Relaxed structures: Fm-3m NaCl(100) on R-3m NaN3(01-12)

4 cells of NaCl(100) on 3 of NaN3(01-12), with [001] along [01-1-1]; the film is strained by −1.2% and −4.0% in the plane and +1.3% along its normal. The learned potential PET-MAD placed the film on the substrate, for up to three pairs of terminations. DFT then relaxed up to 6 Å on each side of the interface, with the rest of the substrate held and the rest of the film rigid, and the same atoms of each slab alone.

The interface (28 Cl, 63 N and 49 Na atoms), relaxed in r2SCAN+rVV10:
140
Lattice="0 5.4821 0 -10.6544 0 0 0 0 50.4" pbc="T T F"
N -8.893 2.361 6.559
N -5.342 2.361 6.559
N -1.79 2.361 6.559
N -8.888 1.232 6.852
N -5.337 1.232 6.852
N -1.785 1.232 6.852
Na -7.113 3.949 6.894
Na -3.562 3.949 6.894
Na -0.01 3.949 6.894
N -8.884 0.092 7.147
N -5.333 0.092 7.147
N -1.782 0.092 7.147
N -7.114 3.57 9.335
N -3.562 3.57 9.335
N -0.011 3.57 9.335
N -7.107 2.465 9.718
N -3.556 2.465 9.718
N -0.004 2.465 9.718
Na -8.883 5.209 9.67
Na -5.331 5.209 9.67
Na -1.78 5.209 9.67
N -10.652 1.359 10.106
N -7.1 1.359 10.106
N -3.549 1.359 10.106
N -8.879 4.715 12.111
N -5.327 4.715 12.111
N -1.776 4.715 12.111
Na -7.103 0.881 12.552
Na -3.551 0.881 12.552
Na 0 0.881 12.552
N -8.879 3.622 12.552
N -5.327 3.622 12.552
N -1.776 3.622 12.552
N -8.879 2.528 12.993
N -5.327 2.528 12.993
N -1.776 2.528 12.993
N -7.103 0.383 14.963
N -3.551 0.383 14.963
N 0 0.383 14.963
Na -8.879 2.031 15.404
Na -5.327 2.031 15.404
Na -1.776 2.031 15.404
N -7.103 4.772 15.404
N -3.551 4.772 15.404
N 0 4.772 15.404
N -7.103 3.679 15.845
N -3.551 3.679 15.845
N 0 3.679 15.845
N -8.879 1.534 17.816
N -5.327 1.534 17.816
N -1.776 1.534 17.816
N -8.879 0.44 18.256
N -5.327 0.44 18.256
N -1.776 0.44 18.256
Na -7.103 3.181 18.256
Na -3.551 3.181 18.256
Na 0 3.181 18.256
N -8.879 4.829 18.698
N -5.327 4.829 18.698
N -1.776 4.829 18.698
N 0 2.72 20.649
N -7.095 2.708 20.774
N -3.56 2.708 20.771
N -10.652 1.641 21.108
N -7.117 1.581 21.104
N -3.534 1.581 21.101
Na -5.325 4.347 21.122
Na -8.909 4.354 21.11
Na -1.742 4.355 21.108
N -7.138 0.458 21.436
N -3.509 0.459 21.435
N -10.649 0.564 21.572
N -5.321 1.717 23.634
N -8.977 4.014 23.567
N -1.669 4.013 23.562
Na -7.107 0.097 23.913
Na -3.536 0.098 23.911
N -5.321 2.857 23.851
Na -10.649 0.314 24.005
N -8.818 2.918 23.954
N -1.825 2.918 23.951
N -5.322 4.022 24.07
N -8.666 1.826 24.356
N -1.974 1.826 24.354
Na -5.32 4.268 26.831
Cl -7.997 4.404 26.812
Cl -2.642 4.404 26.809
Cl -5.32 1.538 26.909
Na -8.003 1.668 26.867
Na -2.637 1.668 26.865
Cl -10.647 1.508 27.017
Na -10.647 4.238 27.135
Cl -7.987 1.619 29.723
Na -5.322 1.586 29.7
Cl -2.657 1.619 29.721
Cl -5.322 4.328 29.706
Na -7.971 4.363 29.694
Na -2.672 4.364 29.693
Na -10.649 1.571 29.778
Cl -10.649 4.316 29.806
Cl -10.649 1.601 32.549
Na -7.986 1.601 32.549
Cl -5.322 1.601 32.549
Na -2.659 1.601 32.549
Na -10.649 4.342 32.549
Cl -7.986 4.342 32.549
Na -5.322 4.342 32.549
Cl -2.659 4.342 32.549
Na -10.649 1.601 35.359
Cl -7.986 1.601 35.359
Na -5.322 1.601 35.359
Cl -2.659 1.601 35.359
Cl -10.649 4.342 35.359
Na -7.986 4.342 35.359
Cl -5.322 4.342 35.359
Na -2.659 4.342 35.359
Cl -10.649 1.601 38.17
Na -7.986 1.601 38.17
Cl -5.322 1.601 38.17
Na -2.659 1.601 38.17
Na -10.649 4.342 38.17
Cl -7.986 4.342 38.17
Na -5.322 4.342 38.17
Cl -2.659 4.342 38.17
Na -10.639 1.607 40.998
Cl -7.979 1.602 40.965
Na -5.312 1.607 40.998
Cl -2.652 1.602 40.965
Cl -10.642 4.343 40.965
Na -7.976 4.348 40.998
Cl -5.315 4.343 40.965
Na -2.648 4.348 40.998
Na -7.981 1.604 43.731
Na -2.654 1.604 43.731
Na -10.645 4.345 43.731
Na -5.317 4.345 43.731
Cl -10.644 1.602 43.846
Cl -5.317 1.602 43.846
Cl -7.981 4.343 43.846
Cl -2.654 4.343 43.846

The strained slab of Fm-3m NaCl(100) alone (28 Cl and 28 Na atoms), relaxed in r2SCAN+rVV10:
56
Lattice="0 5.4821 0 -10.6544 0 0 0 0 30.24" pbc="T T F"
Cl -10.647 1.604 6.636
Cl -5.319 1.599 6.638
Cl -7.982 4.343 6.639
Cl -2.655 4.342 6.638
Na -7.983 1.603 6.752
Na -2.655 1.605 6.754
Na -10.643 4.344 6.763
Na -5.32 4.34 6.756
Na -10.65 1.603 9.469
Cl -7.986 1.601 9.509
Na -5.322 1.6 9.469
Cl -2.66 1.601 9.512
Cl -10.65 4.342 9.512
Na -7.986 4.343 9.47
Cl -5.323 4.342 9.512
Na -2.656 4.347 9.468
Cl -10.652 1.601 12.307
Na -7.989 1.601 12.307
Cl -5.325 1.601 12.307
Na -2.661 1.601 12.307
Na -10.652 4.342 12.307
Cl -7.989 4.342 12.307
Na -5.325 4.342 12.307
Cl -2.661 4.342 12.307
Na -10.652 1.601 15.117
Cl -7.989 1.601 15.117
Na -5.325 1.601 15.117
Cl -2.661 1.601 15.117
Cl -10.652 4.342 15.117
Na -7.989 4.342 15.117
Cl -5.325 4.342 15.117
Na -2.661 4.342 15.117
Cl -10.652 1.601 17.928
Na -7.989 1.601 17.928
Cl -5.325 1.601 17.928
Na -2.661 1.601 17.928
Na -10.652 4.342 17.928
Cl -7.989 4.342 17.928
Na -5.325 4.342 17.928
Cl -2.661 4.342 17.928
Cl -7.982 1.603 20.723
Cl -2.655 1.603 20.723
Cl -10.645 4.344 20.723
Cl -5.318 4.344 20.723
Na -10.642 1.608 20.756
Na -5.315 1.608 20.756
Na -7.978 4.349 20.756
Na -2.651 4.349 20.756
Na -7.984 1.604 23.489
Na -2.657 1.604 23.489
Na -10.647 4.345 23.489
Na -5.32 4.345 23.489
Cl -10.647 1.602 23.604
Cl -5.32 1.602 23.604
Cl -7.984 4.343 23.604
Cl -2.656 4.343 23.604
